Relaxed structures: TiPt6Ga

In TiPt6Ga, one Pt atom in 24 (next to 2 Ga, 8 Pt and 2 Ti) was replaced by Fe or Au. All runs used one cell of 32 atoms, in which the atoms and the lattice relaxed.

TiPt6Ga (P4/mmm), relaxed in HSE06:
{"group": "P4/mmm", "cell": {"a": 3.913, "c": 7.775}, "sites": [["Ga", "1b", 0, 0, 0.5], ["Pt", "1c", 0.5, 0.5, 0], ["Pt", "1d", 0.5, 0.5, 0.5], ["Pt", "4i", 0, 0.5, 0.2453], ["Ti", "1a", 0, 0, 0]]}

Fe substituting for Pt (next to 2 Ga, 8 Pt and 2 Ti) in TiPt6Ga (P4/mmm), 1 in 24, spin-polarized, relaxed in r2SCAN:
32
Lattice="0 7.8387 0 -7.7969 0 0 3.8984 3.9194 7.8177" pbc="T T T"
Ti -3.898 0.008 0.01
Pt -5.902 1.96 0.017
Pt -1.895 1.96 0.017
Ti -3.898 3.911 0.01
Pt -5.841 5.879 0.011
Pt -1.955 5.879 0.011
Pt -3.898 1.96 1.93
Fe 0 1.96 1.94
Pt -5.903 3.899 1.922
Pt -1.894 3.899 1.922
Pt -3.898 5.879 1.918
Pt 0 5.879 1.919
Pt -5.903 7.859 1.922
Pt -1.894 7.859 1.922
Pt -1.875 1.96 3.89
Pt 1.875 1.96 3.89
Ga -3.898 3.906 3.906
Ga 0 3.931 3.916
Pt -5.83 5.879 3.897
Pt -1.967 5.879 3.897
Ga 0 7.827 3.916
Ga -3.898 7.852 3.906
Pt -1.942 3.922 5.893
Pt 1.942 3.922 5.893
Pt -3.898 5.879 5.891
Pt 0 5.879 5.893
Pt -1.942 7.836 5.893
Pt 1.942 7.836 5.893
Pt -3.898 9.798 5.896
Pt 0 9.798 5.931
Ti -3.898 7.862 7.79
Ti -3.898 11.735 7.79

Fe substituting for Pt (next to 2 Ga, 8 Pt and 2 Ti) in TiPt6Ga (P4/mmm), 1 in 24, spin-polarized, relaxed in PBEsol:
32
Lattice="0 7.7892 0 -7.7571 0 0 3.8785 3.8946 7.7707" pbc="T T T"
Ti -3.879 0.007 0.012
Pt -5.872 1.947 0.018
Pt -1.885 1.947 0.018
Ti -3.879 3.887 0.012
Pt -5.811 5.842 0.01
Pt -1.946 5.842 0.01
Pt -3.879 1.947 1.919
Fe 0 1.947 1.916
Pt -5.869 3.875 1.909
Pt -1.888 3.875 1.909
Pt -3.879 5.842 1.916
Pt 0 5.842 1.902
Pt -5.869 7.809 1.909
Pt -1.888 7.809 1.909
Pt -1.864 1.947 3.866
Pt 1.864 1.947 3.866
Ga -3.879 3.878 3.882
Ga 0 3.89 3.874
Pt -5.813 5.842 3.877
Pt -1.944 5.842 3.877
Ga -3.879 7.806 3.882
Ga 0 7.794 3.874
Pt -3.879 5.842 5.849
Pt -1.932 3.897 5.86
Pt 1.932 3.897 5.86
Pt 0 5.842 5.868
Pt -1.932 7.787 5.86
Pt 1.932 7.787 5.86
Pt -3.879 9.736 5.853
Pt 0 9.736 5.895
Ti -3.879 7.796 7.759
Ti -3.879 11.677 7.759

Fe substituting for Pt (next to 2 Ga, 8 Pt and 2 Ti) in TiPt6Ga (P4/mmm), 1 in 24, spin-polarized, relaxed in HSE06:
32
Lattice="0 7.8227 0 -7.7844 0 0 3.8922 3.9114 7.8078" pbc="T T T"
Ti -3.892 0.007 0.01
Pt -5.896 1.956 0.011
Pt -1.888 1.956 0.011
Ti -3.892 3.905 0.01
Pt -5.83 5.867 0.011
Pt -1.955 5.867 0.011
Pt -3.892 1.956 1.906
Pt -5.893 3.894 1.914
Pt -1.892 3.894 1.914
Pt -3.892 5.867 1.909
Pt 0 5.867 1.909
Pt -5.893 7.84 1.914
Pt -1.892 7.84 1.914
Fe 0 1.956 1.955
Pt -1.897 1.956 3.889
Pt 1.897 1.956 3.889
Ga -3.892 3.901 3.896
Ga 0 3.937 3.932
Pt -5.823 5.867 3.889
Pt -1.961 5.867 3.889
Ga -3.892 7.833 3.896
Ga 0 7.797 3.932
Pt -1.94 3.915 5.89
Pt 1.94 3.915 5.89
Pt -3.892 5.867 5.883
Pt 0 5.867 5.888
Pt -1.94 7.819 5.89
Pt 1.94 7.819 5.89
Pt -3.892 9.778 5.915
Pt 0 9.778 5.916
Ti -3.892 7.859 7.767
Ti -3.892 11.698 7.767

Au substituting for Pt (next to 2 Ga, 8 Pt and 2 Ti) in TiPt6Ga (P4/mmm), 1 in 24, relaxed in r2SCAN:
32
Lattice="0 7.8573 0 -7.8399 0 0 3.9199 3.9286 7.8284" pbc="T T T"
Ti -3.92 0.002 0
Ti -3.92 3.926 0
Pt -3.92 1.964 1.876
Pt -5.878 3.933 1.918
Pt -1.962 3.933 1.918
Pt -3.92 5.893 1.918
Pt 0 5.893 1.912
Pt -5.878 7.853 1.918
Pt -1.962 7.853 1.918
Au 0 1.964 1.997
Ga -3.92 3.936 3.904
Pt -5.881 5.893 3.908
Pt -1.959 5.893 3.908
Ga -3.92 7.85 3.904
Pt -5.801 9.822 3.92
Pt -2.039 9.822 3.92
Ga 0 3.973 3.959
Ga 0 7.813 3.959
Pt -1.958 3.93 5.906
Pt 1.958 3.93 5.906
Pt -3.92 5.893 5.9
Pt 0 5.893 5.905
Pt -1.958 7.856 5.906
Pt 1.958 7.856 5.906
Pt 0 9.822 5.864
Pt -3.92 9.822 5.964
Pt -1.976 5.893 7.82
Pt 1.976 5.893 7.82
Ti -3.92 7.889 7.801
Pt -1.943 9.822 7.827
Pt 1.943 9.822 7.827
Ti -3.92 11.754 7.801

Au substituting for Pt (next to 2 Ga, 8 Pt and 2 Ti) in TiPt6Ga (P4/mmm), 1 in 24, relaxed in PBEsol:
32
Lattice="0 7.8119 0 -7.794 0 0 3.897 3.906 7.796" pbc="T T T"
Ti -3.897 0.003 0
Ti -3.897 3.903 0
Pt -3.897 1.953 1.881
Pt -5.842 3.911 1.909
Pt -1.952 3.911 1.909
Pt -3.897 5.859 1.906
Pt 0 5.859 1.907
Pt -5.842 7.807 1.909
Pt -1.952 7.807 1.909
Au 0 1.953 1.969
Ga -3.897 3.912 3.89
Ga 0 3.941 3.934
Pt -5.842 5.859 3.893
Pt -1.952 5.859 3.893
Ga -3.897 7.806 3.89
Ga 0 7.777 3.934
Pt -5.788 9.765 3.904
Pt -2.006 9.765 3.904
Pt -1.948 3.907 5.883
Pt 1.948 3.907 5.883
Pt -3.897 5.859 5.883
Pt 0 5.859 5.879
Pt -1.948 7.811 5.883
Pt 1.948 7.811 5.883
Pt -3.897 9.765 5.926
Pt 0 9.765 5.857
Pt -1.956 5.859 7.788
Pt 1.956 5.859 7.788
Ti -3.897 7.844 7.77
Pt -1.938 9.765 7.795
Pt 1.938 9.765 7.795
Ti -3.897 11.686 7.77

Au substituting for Pt (next to 2 Ga, 8 Pt and 2 Ti) in TiPt6Ga (P4/mmm), 1 in 24, relaxed in HSE06:
32
Lattice="0 7.8439 0 -7.8285 0 0 3.9143 3.9219 7.798" pbc="T T T"
Ti -3.914 0.005 0.003
Ti -3.914 3.917 0.003
Pt -5.856 5.883 0
Pt -1.973 5.883 0
Pt -3.914 1.961 1.866
Pt -5.87 3.926 1.907
Pt -1.958 3.926 1.907
Pt -3.914 5.883 1.906
Pt 0 5.883 1.902
Pt -5.87 7.84 1.907
Pt -1.958 7.84 1.907
Au 0 1.961 1.99
Ga -3.914 3.926 3.888
Ga 0 3.965 3.944
Pt -5.872 5.883 3.89
Pt -1.957 5.883 3.89
Ga -3.914 7.84 3.888
Ga 0 7.801 3.944
Pt -5.797 9.805 3.907
Pt -2.032 9.805 3.907
Pt -1.955 3.923 5.887
Pt 1.955 3.923 5.887
Pt -3.914 5.883 5.873
Pt 0 5.883 5.882
Pt -1.955 7.843 5.887
Pt 1.955 7.843 5.887
Pt -3.914 9.805 5.945
Pt 0 9.805 5.852
Pt -1.978 5.883 7.79
Pt 1.978 5.883 7.79
Ti -3.914 7.878 7.767
Ti -3.914 11.732 7.767
